Relaxed structures from a DFT study of interstitial H near the interface of pseudomorphic Si0.5Ge0.5 on Si(001)

They can include metastable forms and reference structures, such as a clean host or a free molecule. Learned potentials proposed many of the starting structures, and made any amorphous part.

A periodic cell (Ge60HSi180, charge +1), relaxed in r2SCAN:
241
Lattice="12.174 0 0 0 12.174 0 0 0 33.1968" pbc="T T T"
Ge 7.908 0.595 0.699
Si 11.589 1.818 0.684
Si 3.044 3.023 0.739
Si 6.674 4.266 0.68
Ge 10.345 5.472 0.676
Ge 1.834 6.671 0.724
Si 5.465 7.965 0.697
Ge 9.116 9.163 0.71
Ge 0.627 10.312 0.709
Si 4.267 11.573 0.734
Ge 0.025 0.021 2.117
Si 3.652 1.208 2.117
Ge 7.249 2.452 2.112
Ge 10.996 3.628 2.104
Si 2.414 4.817 2.117
Ge 6.074 6.109 2.058
Ge 9.786 7.317 2.133
Si 1.228 8.497 2.129
Si 4.892 9.763 2.102
Si 8.48 10.962 2.131
Si 1.863 0.613 3.516
Si 5.445 1.791 3.519
Ge 9.126 3.039 3.519
Si 0.626 4.256 3.521
Ge 4.23 5.475 3.501
Ge 7.9 6.728 3.526
Si 11.636 7.878 3.518
Ge 3.057 9.148 3.511
Si 6.682 10.362 3.512
Ge 10.318 11.556 3.508
Ge 1.223 2.426 4.94
Ge 4.862 3.619 4.94
Si 0.023 6.062 4.886
Si 3.648 7.303 4.898
Si 7.287 8.561 4.893
Ge 10.993 9.699 4.901
Si 2.466 11.002 4.903
Si 6.08 12.171 4.898
Ge 9.724 1.211 4.987
Ge 8.494 4.869 4.957
Si 7.85 0.615 6.321
Si 6.686 4.218 6.347
Ge 10.391 5.47 6.335
Ge 1.845 6.657 6.304
Ge 5.476 7.9 6.282
Ge 9.124 9.086 6.313
Ge 0.644 10.415 6.327
Si 4.267 11.594 6.272
Si 11.575 1.812 6.367
Si 3.037 3.054 6.357
Ge 3.66 1.214 7.734
Si 7.263 2.413 7.709
Si 10.99 3.622 7.715
Si 2.465 4.848 7.738
Ge 6.084 6.05 7.744
Si 9.717 7.269 7.74
Ge 1.204 8.519 7.724
Ge 4.856 9.773 7.688
Ge 8.554 10.985 7.707
Si 0.007 0.034 7.773
Si 1.822 0.615 9.143
Si 5.485 1.863 9.135
Ge 9.129 3.014 9.067
Ge 0.629 4.237 9.141
Si 4.247 5.442 9.139
Si 7.923 6.689 9.113
Ge 6.708 10.358 9.129
Si 10.381 11.544 9.127
Ge 11.526 7.885 9.155
Ge 3.039 9.144 9.159
Ge 6.129 0.056 10.547
Ge 9.735 1.179 10.536
Si 1.268 2.412 10.548
Si 4.841 3.642 10.524
Ge 8.516 4.866 10.505
Si 0.036 6.069 10.547
Si 10.901 9.729 10.517
Si 2.408 10.991 10.511
Ge 3.665 7.261 10.567
Ge 7.317 8.493 10.551
Ge 11.608 1.81 11.945
Si 3.048 3.054 11.933
Ge 6.671 4.221 11.944
Ge 10.373 5.489 11.93
Si 1.825 6.629 11.947
Si 9.125 9.179 11.946
Ge 0.583 10.317 11.878
Ge 4.239 11.577 11.912
Si 7.939 0.618 11.999
Si 5.497 7.876 11.951
Si 3.718 1.268 13.293
Ge 1.219 8.47 13.325
Ge 4.902 9.717 13.326
Si 8.563 10.98 13.347
Si 12.109 12.101 13.303
Si 7.336 2.425 13.365
Ge 10.946 3.646 13.394
Si 2.452 4.849 13.351
Ge 6.067 6.077 13.398
Ge 9.691 7.336 13.351
Ge 1.938 0.295 14.496
Si 0.614 4.341 14.718
Ge 5.499 1.827 14.781
Si 9.095 3.072 14.774
Si 4.228 5.447 14.783
Si 7.91 6.668 14.782
Ge 11.535 7.965 14.786
Ge 3.085 9.027 14.767
Ge 6.741 10.374 14.761
Si 10.355 11.558 14.758
H 1.374 1.416 15.547
Ge 9.723 1.23 16.148
Si 4.878 3.674 16.166
Si 8.514 4.873 16.163
Ge -0.001 6.107 16.2
Si 3.668 7.229 16.198
Ge 7.319 8.494 16.186
Si 10.938 9.79 16.185
Ge 2.475 10.868 16.219
Si 6.097 12.171 16.188
Ge 1.121 2.772 16.414
Si 6.695 4.276 17.539
Si 7.895 0.606 17.566
Si 11.483 1.855 17.645
Si 3.132 3.095 17.627
Si 10.312 5.473 17.562
Si 1.849 6.71 17.584
Si 5.461 7.897 17.566
Si 9.15 9.149 17.57
Si 0.571 10.361 17.567
Si 4.304 11.576 17.573
Si 0.001 0.015 18.94
Si 3.66 1.215 18.939
Si 7.295 2.448 18.911
Si 6.091 6.088 18.928
Si 9.744 7.314 18.922
Si 1.213 8.539 18.929
Si 4.871 9.734 18.926
Si 8.517 10.963 18.928
Si 10.91 3.691 18.979
Si 2.448 4.906 18.971
Si 1.827 0.621 20.296
Si 5.484 1.837 20.292
Si 9.093 3.055 20.316
Si 0.604 4.272 20.301
Si 4.279 5.498 20.317
Si 7.915 6.707 20.285
Si 11.567 7.914 20.289
Si 3.04 9.148 20.288
Si 6.696 10.347 20.289
Si 10.34 11.575 20.291
Si 6.088 0.004 21.647
Si 10.954 9.744 21.646
Si 9.731 1.224 21.656
Si 1.213 2.445 21.656
Si 4.871 3.658 21.661
Si 8.508 4.889 21.663
Si 0.002 6.098 21.66
Si 3.654 7.326 21.658
Si 7.305 8.527 21.653
Si 2.434 10.967 21.654
Si 7.909 0.61 23.014
Si 11.56 1.834 23.012
Si 3.041 3.052 23.013
Si 6.691 4.272 23.024
Si 10.345 5.486 23.014
Si 1.829 6.707 23.015
Si 5.48 7.926 23.016
Si 9.131 9.136 23.011
Si 0.604 10.356 23.008
Si 4.261 11.576 23.01
Si 12.17 0.007 24.37
Si 3.651 1.226 24.37
Si 7.305 2.439 24.373
Si 10.955 3.66 24.373
Si 2.434 4.878 24.373
Si 6.081 6.098 24.379
Si 9.739 7.311 24.373
Si 1.214 8.532 24.372
Si 4.87 9.751 24.372
Si 8.52 10.959 24.373
Si 1.824 0.617 25.727
Si 5.478 1.831 25.729
Si 9.131 3.046 25.733
Si 0.607 4.271 25.731
Si 4.258 5.484 25.735
Si 7.913 6.7 25.733
Si 11.564 7.921 25.733
Si 3.042 9.139 25.727
Si 6.695 10.352 25.732
Si 10.345 11.57 25.732
Si 6.086 0.005 27.088
Si 9.739 1.221 27.094
Si 1.218 2.444 27.088
Si 4.871 3.655 27.09
Si 8.521 4.871 27.092
Si 12.172 6.095 27.093
Si 3.646 7.311 27.087
Si 7.302 8.525 27.091
Si 10.954 9.746 27.094
Si 2.434 10.965 27.084
Si 7.909 0.612 28.449
Si 11.57 1.831 28.449
Si 3.045 3.049 28.448
Si 5.474 7.91 28.443
Si 0.611 10.357 28.445
Si 4.259 11.57 28.445
Si 6.696 4.259 28.452
Si 10.347 5.481 28.451
Si 1.825 6.705 28.452
Si 9.126 9.136 28.452
Si 0.012 0.007 29.808
Si 3.65 1.221 29.806
Si 7.299 2.431 29.815
Si 10.96 3.654 29.811
Si 2.44 4.877 29.808
Si 6.08 6.085 29.806
Si 9.73 7.306 29.808
Si 1.217 8.535 29.807
Si 4.867 9.738 29.796
Si 8.518 10.964 29.811
Si 1.837 0.608 31.178
Si 5.466 1.829 31.174
Si 9.132 3.038 31.165
Si 0.621 4.256 31.165
Si 4.261 5.481 31.178
Si 7.899 6.697 31.166
Si 11.561 7.92 31.155
Si 3.049 9.135 31.165
Si 6.684 10.35 31.16
Si 10.356 11.575 31.157
Si 9.767 1.222 32.526
Si 1.237 2.436 32.539
Si 4.847 3.648 32.544
Si 8.487 4.856 32.512
Si 0.007 6.092 32.494
Si 3.669 7.319 32.528
Si 7.279 8.524 32.52
Si 10.956 9.748 32.506
Si 2.472 10.959 32.536
Si 6.056 12.165 32.521

A periodic cell (Ge60HSi180, net moment 1 μB), relaxed in r2SCAN:
241
Lattice="12.174 0 0 0 12.174 0 0 0 33.1968" pbc="T T T"
Ge 7.905 0.595 0.701
Si 11.585 1.817 0.686
Si 3.04 3.022 0.741
Si 6.67 4.265 0.682
Ge 10.341 5.47 0.677
Ge 1.829 6.67 0.726
Si 5.461 7.964 0.698
Ge 9.113 9.162 0.711
Ge 0.624 10.31 0.71
Si 4.263 11.572 0.735
Ge 0.019 0.019 2.119
Si 3.646 1.207 2.12
Ge 7.245 2.452 2.116
Ge 10.99 3.627 2.108
Si 2.408 4.816 2.12
Ge 6.068 6.108 2.061
Ge 9.779 7.315 2.135
Si 1.222 8.496 2.132
Si 4.886 9.761 2.103
Si 8.475 10.96 2.132
Si 1.855 0.613 3.52
Si 5.439 1.792 3.522
Ge 9.12 3.04 3.526
Si 0.619 4.257 3.527
Ge 4.223 5.475 3.506
Ge 7.893 6.729 3.53
Si 11.627 7.877 3.522
Ge 3.05 9.148 3.514
Si 6.674 10.363 3.514
Ge 10.312 11.555 3.512
Ge 1.214 2.426 4.947
Ge 4.854 3.618 4.946
Si 0.014 6.064 4.893
Si 3.638 7.305 4.904
Si 7.275 8.562 4.896
Ge 10.982 9.697 4.907
Si 2.457 11.002 4.907
Si 6.073 12.172 4.902
Ge 9.716 1.208 4.992
Ge 8.488 4.872 4.964
Si 7.843 0.612 6.328
Ge 10.382 5.476 6.348
Ge 1.834 6.66 6.314
Ge 5.465 7.903 6.289
Ge 9.108 9.089 6.32
Ge 0.634 10.414 6.33
Si 4.257 11.598 6.276
Si 11.564 1.814 6.375
Si 3.027 3.055 6.365
Si 6.678 4.219 6.352
Ge 3.647 1.214 7.742
Si 7.258 2.412 7.711
Si 10.977 3.625 7.725
Si 2.453 4.849 7.745
Ge 6.072 6.051 7.748
Ge 1.193 8.523 7.735
Ge 4.844 9.78 7.694
Ge 8.538 10.982 7.724
Si 12.169 0.032 7.777
Si 9.704 7.279 7.752
Si 5.482 1.859 9.134
Ge 9.115 3.015 9.081
Si 4.236 5.443 9.146
Si 7.906 6.691 9.124
Si 10.37 11.544 9.137
Si 1.806 0.614 9.15
Ge 0.616 4.238 9.152
Ge 11.508 7.904 9.171
Ge 3.027 9.16 9.169
Ge 6.686 10.362 9.15
Ge 9.732 1.179 10.544
Si 4.837 3.634 10.518
Ge 8.499 4.873 10.519
Si 0.012 6.078 10.546
Si 2.395 11 10.533
Ge 6.102 0.062 10.568
Si 1.251 2.408 10.556
Ge 3.655 7.274 10.562
Ge 7.299 8.49 10.569
Si 10.906 9.75 10.551
Si 3.052 3.031 11.922
Ge 10.356 5.484 11.945
Si 1.807 6.652 11.929
Ge 0.579 10.362 11.933
Ge 4.211 11.609 11.944
Si 7.932 0.615 11.999
Ge 11.594 1.806 11.963
Ge 6.643 4.224 11.967
Si 5.471 7.869 11.98
Si 9.111 9.18 11.957
Si 3.644 1.261 13.349
Si 2.402 4.838 13.272
Ge 1.207 8.479 13.334
Ge 4.882 9.733 13.327
Si 7.331 2.417 13.366
Ge 10.948 3.649 13.407
Ge 5.994 6.056 13.44
Ge 9.665 7.331 13.356
Si 8.554 10.981 13.354
Si 12.155 12.154 13.378
Ge 1.822 0.623 14.737
Si 0.643 4.279 14.725
Ge 5.493 1.814 14.764
Si 9.092 3.059 14.77
Si 7.874 6.651 14.797
Ge 11.524 7.944 14.799
Ge 3.058 9.102 14.782
Ge 6.731 10.372 14.766
Si 10.355 11.56 14.752
Si 3.984 5.374 14.972
H 2.721 4.951 15.834
Ge 9.734 1.223 16.154
Ge 1.241 2.483 16.176
Si 4.926 3.618 16.211
Si 8.535 4.864 16.163
Ge 0.038 6.075 16.176
Si 3.674 7.332 16.23
Ge 7.331 8.498 16.191
Si 10.951 9.792 16.183
Ge 2.443 10.967 16.198
Si 6.092 12.17 16.194
Si 10.347 5.465 17.547
Si 7.901 0.602 17.562
Si 11.571 1.842 17.562
Si 3.105 3.039 17.575
Si 6.733 4.264 17.552
Si 1.861 6.729 17.585
Si 5.485 7.919 17.583
Si 9.168 9.146 17.569
Si 0.587 10.359 17.57
Si 4.293 11.572 17.577
Si 0.001 0.016 18.923
Si 3.664 1.213 18.941
Si 7.315 2.436 18.921
Si 10.956 3.655 18.924
Si 2.464 4.875 18.915
Si 6.098 6.082 18.922
Si 9.758 7.302 18.911
Si 1.207 8.536 18.935
Si 4.877 9.744 18.936
Si 8.523 10.959 18.926
Si 1.83 0.607 20.289
Si 5.491 1.831 20.291
Si 9.136 3.042 20.289
Si 0.624 4.265 20.268
Si 4.274 5.479 20.291
Si 7.926 6.7 20.274
Si 11.567 7.912 20.293
Si 3.042 9.142 20.287
Si 6.704 10.349 20.294
Si 10.35 11.575 20.284
Si 6.098 0.005 21.649
Si 1.224 2.44 21.638
Si 8.529 4.875 21.641
Si 0.012 6.084 21.642
Si 3.659 7.31 21.642
Si 7.314 8.52 21.646
Si 10.955 9.743 21.644
Si 9.744 1.22 21.652
Si 4.88 3.655 21.652
Si 2.437 10.96 21.654
Si 7.92 0.61 23.012
Si 11.573 1.831 23.004
Si 3.048 3.047 23.003
Si 6.706 4.266 23.007
Si 10.357 5.478 23.002
Si 1.834 6.698 23.003
Si 5.484 7.915 23.003
Si 9.135 9.133 23.009
Si 0.608 10.348 23.006
Si 4.267 11.571 23.006
Si 0.002 0.003 24.366
Si 3.656 1.222 24.365
Si 7.311 2.438 24.368
Si 10.961 3.654 24.366
Si 2.44 4.872 24.364
Si 6.091 6.09 24.366
Si 9.746 7.304 24.364
Si 1.219 8.522 24.364
Si 4.875 9.742 24.362
Si 8.525 10.957 24.37
Si 1.829 0.613 25.723
Si 5.482 1.829 25.723
Si 9.137 3.043 25.728
Si 0.612 4.266 25.725
Si 4.265 5.478 25.724
Si 7.919 6.695 25.725
Si 11.568 7.914 25.728
Si 3.047 9.132 25.72
Si 6.697 10.347 25.726
Si 10.351 11.567 25.728
Si 6.087 0.001 27.083
Si 9.742 1.218 27.091
Si 1.22 2.44 27.084
Si 4.874 3.652 27.086
Si 8.524 4.868 27.088
Si 0.001 6.089 27.09
Si 3.651 7.305 27.08
Si 7.306 8.52 27.085
Si 10.957 9.741 27.089
Si 2.438 10.959 27.079
Si 7.91 0.608 28.445
Si 11.571 1.828 28.446
Si 3.047 3.046 28.445
Si 6.698 4.256 28.449
Si 10.349 5.477 28.449
Si 1.828 6.7 28.447
Si 5.477 7.907 28.439
Si 9.128 9.132 28.448
Si 0.614 10.353 28.441
Si 4.26 11.566 28.441
Si 0.012 0.003 29.805
Si 3.65 1.217 29.803
Si 7.299 2.427 29.812
Si 10.96 3.65 29.809
Si 2.44 4.874 29.806
Si 6.08 6.081 29.804
Si 9.731 7.302 29.806
Si 1.219 8.531 29.804
Si 4.868 9.734 29.792
Si 8.518 10.96 29.808
Si 1.836 0.605 31.177
Si 5.465 1.827 31.173
Si 9.13 3.036 31.164
Si 0.62 4.254 31.164
Si 4.26 5.479 31.177
Si 7.899 6.695 31.165
Si 11.561 7.918 31.153
Si 3.049 9.133 31.163
Si 6.683 10.347 31.158
Si 10.355 11.572 31.155
Si 9.764 1.219 32.526
Si 1.234 2.433 32.54
Si 4.844 3.646 32.545
Si 8.484 4.853 32.511
Si 0.004 6.09 32.495
Si 3.666 7.317 32.529
Si 7.276 8.522 32.519
Si 10.953 9.745 32.505
Si 2.47 10.956 32.535
Si 6.053 12.163 32.521

A periodic cell (Ge60HSi180, net moment 1 μB), relaxed in r2SCAN:
241
Lattice="12.174 0 0 0 12.174 0 0 0 33.1968" pbc="T T T"
Ge 7.909 0.593 0.699
Si 11.59 1.817 0.684
Si 3.044 3.021 0.739
Si 6.674 4.264 0.68
Ge 10.345 5.471 0.676
Ge 1.834 6.669 0.724
Si 5.465 7.964 0.697
Ge 9.116 9.162 0.711
Ge 0.627 10.31 0.71
Si 4.267 11.571 0.735
Ge 0.025 0.019 2.118
Si 3.652 1.206 2.118
Ge 7.249 2.449 2.112
Ge 10.996 3.626 2.105
Si 2.414 4.815 2.117
Ge 6.075 6.107 2.058
Ge 9.786 7.315 2.134
Si 1.23 8.495 2.129
Si 4.893 9.761 2.103
Si 8.481 10.96 2.132
Si 1.864 0.61 3.518
Si 5.445 1.789 3.52
Ge 9.126 3.035 3.52
Si 0.627 4.253 3.522
Ge 4.231 5.471 3.501
Ge 7.9 6.725 3.527
Si 11.639 7.874 3.517
Ge 3.058 9.145 3.512
Si 6.683 10.359 3.513
Ge 10.319 11.552 3.51
Ge 1.224 2.423 4.942
Ge 4.863 3.615 4.942
Si 0.024 6.058 4.886
Si 3.649 7.3 4.9
Si 7.288 8.557 4.894
Ge 10.998 9.694 4.9
Si 2.468 10.999 4.906
Si 6.082 12.168 4.899
Ge 9.726 1.207 4.988
Ge 8.495 4.864 4.956
Si 7.852 0.611 6.321
Si 6.688 4.214 6.348
Ge 10.392 5.463 6.335
Ge 1.846 6.651 6.306
Ge 5.478 7.895 6.284
Ge 9.13 9.079 6.31
Ge 0.647 10.41 6.329
Si 4.269 11.59 6.275
Si 11.577 1.808 6.369
Si 3.038 3.05 6.361
Ge 3.662 1.21 7.737
Si 7.266 2.409 7.71
Si 10.992 3.617 7.718
Si 2.466 4.843 7.741
Ge 6.085 6.045 7.748
Si 9.718 7.261 7.74
Ge 1.206 8.512 7.726
Ge 4.857 9.768 7.69
Ge 8.562 10.978 7.702
Si 0.01 0.03 7.775
Si 1.825 0.609 9.147
Si 5.49 1.858 9.135
Ge 9.132 3.008 9.07
Ge 0.63 4.23 9.146
Si 4.249 5.436 9.142
Si 7.926 6.682 9.116
Ge 6.72 10.349 9.122
Si 10.383 11.539 9.127
Ge 11.525 7.875 9.154
Ge 3.04 9.139 9.163
Ge 6.142 0.045 10.535
Ge 9.742 1.175 10.54
Si 4.84 3.635 10.526
Ge 8.52 4.861 10.51
Si 10.903 9.72 10.512
Si 2.41 10.985 10.516
Si 1.271 2.406 10.555
Si 0.037 6.063 10.553
Ge 3.663 7.254 10.573
Ge 7.318 8.487 10.552
Si 3.052 3.044 11.941
Ge 6.671 4.215 11.946
Ge 10.376 5.482 11.939
Si 9.127 9.175 11.945
Ge 0.579 10.312 11.878
Ge 4.256 11.57 11.899
Si 7.942 0.614 11.997
Ge 11.612 1.805 11.954
Si 1.824 6.621 11.956
Si 5.497 7.872 11.955
Si 3.723 1.24 13.276
Ge 1.219 8.468 13.325
Ge 4.899 9.714 13.327
Si 8.566 10.976 13.346
Si 12.12 12.091 13.303
Si 7.335 2.418 13.368
Ge 10.956 3.641 13.405
Si 2.446 4.836 13.358
Ge 6.066 6.07 13.402
Ge 9.693 7.336 13.354
Ge 1.945 0.287 14.473
Si 0.614 4.342 14.742
Ge 5.49 1.824 14.775
Si 9.094 3.071 14.774
Si 4.225 5.439 14.785
Si 7.91 6.667 14.783
Ge 11.533 7.973 14.79
Ge 3.08 9.03 14.772
Ge 6.741 10.374 14.759
Si 10.358 11.564 14.753
H 1.481 1.505 15.478
Ge 9.725 1.231 16.149
Si 6.094 0 16.187
Si 4.87 3.667 16.169
Si 8.512 4.872 16.166
Ge 12.171 6.114 16.198
Si 3.666 7.226 16.197
Ge 7.317 8.495 16.186
Si 10.935 9.801 16.185
Ge 2.47 10.877 16.209
Ge 1.112 2.79 16.451
Si 6.689 4.276 17.538
Si 7.893 0.61 17.563
Si 11.483 1.859 17.648
Si 3.122 3.111 17.637
Si 10.313 5.473 17.563
Si 1.847 6.712 17.585
Si 5.458 7.898 17.564
Si 9.15 9.152 17.569
Si 0.573 10.368 17.566
Si 4.295 11.582 17.569
Si 12.17 0.016 18.938
Si 3.658 1.222 18.933
Si 7.292 2.451 18.913
Si 6.087 6.089 18.928
Si 9.742 7.314 18.92
Si 1.213 8.544 18.923
Si 4.867 9.74 18.921
Si 8.515 10.966 18.926
Si 10.906 3.687 18.976
Si 2.451 4.913 18.975
Si 1.825 0.626 20.29
Si 5.48 1.842 20.291
Si 9.088 3.063 20.319
Si 0.601 4.276 20.296
Si 4.277 5.509 20.324
Si 7.912 6.711 20.284
Si 11.566 7.917 20.286
Si 3.038 9.153 20.286
Si 6.692 10.352 20.287
Si 10.338 11.579 20.291
Si 6.085 0.009 21.645
Si 10.951 9.747 21.644
Si 9.727 1.229 21.655
Si 1.21 2.45 21.653
Si 4.869 3.664 21.661
Si 8.501 4.893 21.666
Si -0.001 6.1 21.658
Si 3.654 7.337 21.663
Si 7.302 8.532 21.651
Si 2.432 10.973 21.651
Si 7.906 0.614 23.013
Si 11.558 1.837 23.009
Si 3.038 3.056 23.012
Si 6.685 4.277 23.026
Si 10.342 5.49 23.012
Si 1.826 6.711 23.014
Si 5.478 7.934 23.019
Si 9.129 9.139 23.009
Si 0.603 10.36 23.006
Si 4.259 11.581 23.008
Si 12.167 0.01 24.368
Si 3.648 1.23 24.369
Si 7.302 2.443 24.373
Si 10.952 3.663 24.37
Si 2.431 4.882 24.37
Si 6.077 6.103 24.38
Si 9.735 7.314 24.373
Si 1.212 8.536 24.37
Si 4.869 9.758 24.374
Si 8.518 10.963 24.372
Si 1.822 0.62 25.725
Si 5.475 1.835 25.729
Si 9.129 3.049 25.732
Si 0.605 4.273 25.729
Si 4.254 5.488 25.735
Si 7.91 6.703 25.734
Si 11.561 7.924 25.732
Si 3.04 9.142 25.727
Si 6.694 10.357 25.734
Si 10.344 11.573 25.731
Si 6.085 0.009 27.088
Si 9.738 1.224 27.093
Si 1.216 2.447 27.086
Si 4.869 3.658 27.089
Si 8.519 4.873 27.091
Si 12.17 6.097 27.092
Si 3.643 7.314 27.087
Si 7.3 8.528 27.091
Si 10.952 9.748 27.093
Si 2.432 10.968 27.084
Si 7.908 0.614 28.449
Si 11.568 1.833 28.448
Si 3.043 3.051 28.447
Si 5.472 7.912 28.443
Si 0.61 10.359 28.444
Si 4.257 11.572 28.444
Si 6.695 4.26 28.451
Si 10.345 5.482 28.45
Si 1.822 6.707 28.451
Si 9.124 9.137 28.452
Si 0.011 0.008 29.808
Si 3.649 1.222 29.805
Si 7.298 2.433 29.815
Si 10.959 3.655 29.81
Si 2.438 4.878 29.807
Si 6.079 6.086 29.806
Si 9.729 7.307 29.808
Si 1.216 8.537 29.807
Si 4.866 9.739 29.795
Si 8.517 10.965 29.811
Si 1.837 0.608 31.178
Si 5.466 1.829 31.174
Si 9.131 3.039 31.166
Si 0.62 4.256 31.164
Si 4.26 5.481 31.177
Si 7.898 6.697 31.167
Si 11.56 7.921 31.155
Si 3.048 9.136 31.165
Si 6.683 10.35 31.16
Si 10.355 11.575 31.157
Si 9.766 1.221 32.526
Si 1.236 2.436 32.539
Si 4.846 3.648 32.544
Si 8.486 4.855 32.511
Si 0.007 6.092 32.494
Si 3.669 7.319 32.528
Si 7.278 8.524 32.519
Si 10.955 9.747 32.506
Si 2.472 10.959 32.536
Si 6.056 12.164 32.521
